Relaxed structures from a DFT study of these cases:
- solid Rh(hfac)(C2H4)2; molecular crystal, 4 formula units per primitive cell
- gaseous Rh(hfac)(C2H4)2; 4 formula units per primitive cell

They can include metastable forms, forms that only their symmetry keeps from distorting, and reference structures, such as a clean host or a free molecule. Many lattices were held, and may come from another functional.

The crystal (RhC9H9O2F6), relaxed in rev-vdW-DF2 with the lattice free:
{"group": "Pnma", "cell": {"a": 16.825, "b": 8.033, "c": 8.473}, "sites": [["C", "4c", 0.1124, 0.75, 0.2686], ["C", "4c", 0.1288, 0.75, 0.4471], ["C", "4c", 0.1693, 0.75, 0], ["C", "4c", 0.177, 0.75, 0.1646], ["C", "4c", 0.2461, 0.75, 0.901], ["C", "8d", 0.0484, 0.1629, 0.2102], ["C", "8d", 0.1137, 0.1627, 0.8848], ["F", "4c", 0.1869, 0.25, 0.4903], ["F", "4c", 0.2075, 0.75, 0.4829], ["F", "8d", 0.0959, 0.6128, 0.5156], ["F", "8d", 0.249, 0.6132, 0.8055], ["H", "4c", 0.2366, 0.75, 0.2146], ["H", "8d", 0.0002, 0.5941, 0.7348], ["H", "8d", 0.0978, 0.0934, 0.7783], ["H", "8d", 0.1042, 0.0943, 0.1988], ["H", "8d", 0.1504, 0.0947, 0.9694], ["O", "4c", 0.0383, 0.75, 0.2373], ["O", "4c", 0.1064, 0.75, 0.916], ["Rh", "4c", 0.0066, 0.25, 0.988]]}

A free molecule (9 C, 6 F, 9 H, 2 O and 1 Rh atoms), relaxed in rev-vdW-DF2:
27
pbc="F F F"
H 0.009 2.37 -2.388
H -2.176 -2.241 0.432
H -1.034 -3.153 1.559
H -2.263 -0.334 2.053
H -1.129 -1.24 3.192
H 1.111 -3.187 1.268
H 2.253 -2.059 0.358
H 1.016 -1.54 3.168
H 2.165 -0.423 2.252
F 2.294 2.721 -2.636
F 3.364 0.874 -2.12
F 3.176 2.487 -0.639
F -3.164 0.633 -2.504
F -3.352 2.126 -0.903
F -2.273 2.624 -2.75
O 1.466 0.321 -0.187
O -1.464 0.19 -0.329
C 0.006 1.605 -1.617
C 1.235 1.186 -1.095
C -1.226 1.091 -1.199
C 2.525 1.827 -1.635
C -2.511 1.631 -1.85
C -1.473 -2.195 1.268
C -1.526 -1.132 2.18
C 1.513 -2.178 1.154
C 1.459 -1.257 2.21
Rh -0.003 -0.751 0.757

A free molecule (9 C, 6 F, 9 H, 2 O and 1 Rh atoms), relaxed in rev-vdW-DF2:
27
pbc="F F F"
H -2.917 -0.759 -1.492
H 2.186 -2.063 0.802
H 3.443 -0.719 0.933
H 0.943 -1.102 2.753
H 2.194 0.246 2.893
H 3.43 1.218 -0.016
H 2.162 1.911 -1.164
H 2.172 2.181 1.94
H 0.911 2.869 0.783
F -3.342 1.22 -2.637
F -1.396 2.017 -3.269
F -2.429 2.883 -1.533
F -1.276 -3.848 -0.362
F -2.429 -3.013 1.312
F -3.237 -2.934 -0.729
O -0.327 1.237 -0.808
O -0.302 -1.4 0.487
C -1.975 -0.514 -1.01
C -1.415 0.745 -1.254
C -1.387 -1.474 -0.18
C -2.16 1.719 -2.183
C -2.096 -2.828 0.005
C 2.438 -1.068 1.18
C 1.743 -0.531 2.273
C 2.42 1.614 -0.143
C 1.719 2.151 0.947
Rh 0.926 0.241 0.474
